Relaxed structures: R-3c ScBO3(10-14) on P42/mnm TiO2(100)

2 cells of ScBO3(10-14) on 5 of TiO2(100), with [1-210] along [010]; the film is strained by −1.3% and −3.7% in the plane and +2.0% along its normal. The learned potential PET-MAD placed the film on the substrate, for up to three pairs of terminations. DFT then relaxed up to 6 Å on each side of the interface, with the rest of the substrate held and the rest of the film rigid, and the same atoms of each slab alone.

The strained slab of R-3c ScBO3(10-14) alone (28 B, 84 O and 28 Sc atoms), relaxed in r2SCAN+rVV10:
140
Lattice="0 4.5875 0 -14.787 0 0 0 0 32" pbc="T T F"
O -7.862 0.445 6.64
O -0.468 0.445 6.64
O -11.56 1.936 6.639
O -4.166 1.936 6.639
O -8.719 2.542 7.344
O -1.325 2.542 7.344
O -12.415 4.427 7.344
O -5.022 4.427 7.344
B -12.412 1.221 7.389
B -8.716 1.16 7.388
B -5.019 1.221 7.389
B -1.322 1.16 7.389
Sc -10.604 3.407 7.542
Sc -3.211 3.407 7.542
Sc -14.3 3.561 7.541
Sc -6.907 3.561 7.541
O -9.61 0.55 8.277
O -2.217 0.55 8.277
O -13.306 1.831 8.277
O -5.912 1.831 8.277
O -10.85 2.822 9.493
O -3.457 2.822 9.493
O -14.547 4.145 9.492
O -7.153 4.145 9.492
O -11.72 0.263 10.299
O -4.327 0.263 10.299
Sc -13.551 1.218 10.275
Sc -9.854 1.162 10.275
Sc -6.158 1.218 10.275
Sc -2.461 1.162 10.275
O -8.024 2.117 10.298
O -0.63 2.117 10.298
B -11.716 3.49 10.325
B -8.02 3.477 10.323
B -4.323 3.49 10.325
B -0.626 3.477 10.323
O -12.571 2.821 11.152
O -5.178 2.821 11.152
O -8.876 4.145 11.15
O -1.482 4.145 11.15
O -13.85 0.523 12.295
O -6.456 0.523 12.295
O -10.14 1.857 12.299
O -2.747 1.857 12.299
B -14.697 1.182 13.147
B -10.996 1.195 13.144
B -7.303 1.182 13.147
B -3.602 1.195 13.144
Sc -12.848 3.483 13.145
Sc -9.15 3.483 13.143
Sc -5.454 3.483 13.145
Sc -1.757 3.483 13.143
O -11.003 4.418 13.139
O -3.61 4.418 13.139
O -14.693 2.546 13.151
O -7.299 2.546 13.151
O -8.158 0.518 13.992
O -0.764 0.518 13.992
O -11.85 1.854 13.989
O -4.456 1.854 13.989
O -9.447 2.817 15.152
O -2.053 2.817 15.152
O -13.131 4.151 15.156
O -5.737 4.151 15.156
O -10.29 0.253 16.007
O -2.896 0.253 16.007
Sc -12.141 1.19 16
Sc -8.445 1.19 16.002
Sc -4.747 1.19 16
Sc -1.051 1.19 16.002
O -13.994 2.124 15.995
O -6.6 2.124 15.995
B -13.986 3.489 16
B -10.294 3.475 16.004
B -6.593 3.489 16
B -2.9 3.475 16.004
O -11.148 2.812 16.848
O -3.755 2.812 16.848
O -7.447 4.147 16.845
O -0.053 4.147 16.845
O -12.437 0.523 18.008
O -5.044 0.523 18.008
O -8.728 1.857 18.012
O -1.334 1.857 18.012
B -13.284 1.182 18.86
B -9.583 1.195 18.857
B -5.891 1.182 18.86
B -2.19 1.195 18.857
O -13.28 2.546 18.864
O -5.886 2.546 18.864
Sc -11.435 3.483 18.858
Sc -7.738 3.483 18.856
Sc -4.042 3.483 18.858
Sc -0.344 3.483 18.856
O -9.591 4.418 18.852
O -2.197 4.418 18.852
O -14.139 0.518 19.705
O -6.745 0.518 19.705
O -10.437 1.854 19.702
O -3.044 1.854 19.702
O -8.014 2.821 20.85
O -0.621 2.821 20.85
O -11.711 4.141 20.853
O -4.318 4.141 20.853
O -8.866 0.259 21.707
O -1.473 0.259 21.707
Sc -14.43 1.217 21.727
Sc -10.731 1.16 21.724
Sc -7.036 1.217 21.727
Sc -3.338 1.16 21.724
O -12.562 2.115 21.709
O -5.168 2.115 21.709
B -12.564 3.474 21.681
B -8.866 3.488 21.68
B -5.17 3.474 21.681
B -1.473 3.488 21.68
O -9.729 2.816 22.51
O -2.335 2.816 22.51
O -13.431 4.144 22.508
O -6.037 4.144 22.508
O -10.975 0.543 23.722
O -3.581 0.543 23.722
O -14.671 1.83 23.73
O -7.277 1.83 23.73
Sc -9.986 3.401 24.457
Sc -2.592 3.401 24.457
Sc -13.68 3.562 24.457
Sc -6.286 3.562 24.457
B -11.865 1.152 24.617
B -8.17 1.219 24.62
B -4.472 1.152 24.617
B -0.776 1.219 24.62
O -11.869 2.531 24.665
O -4.475 2.531 24.665
O -8.171 4.427 24.669
O -0.778 4.427 24.669
O -12.703 0.427 25.372
O -5.309 0.427 25.372
O -9.017 1.942 25.367
O -1.623 1.942 25.367
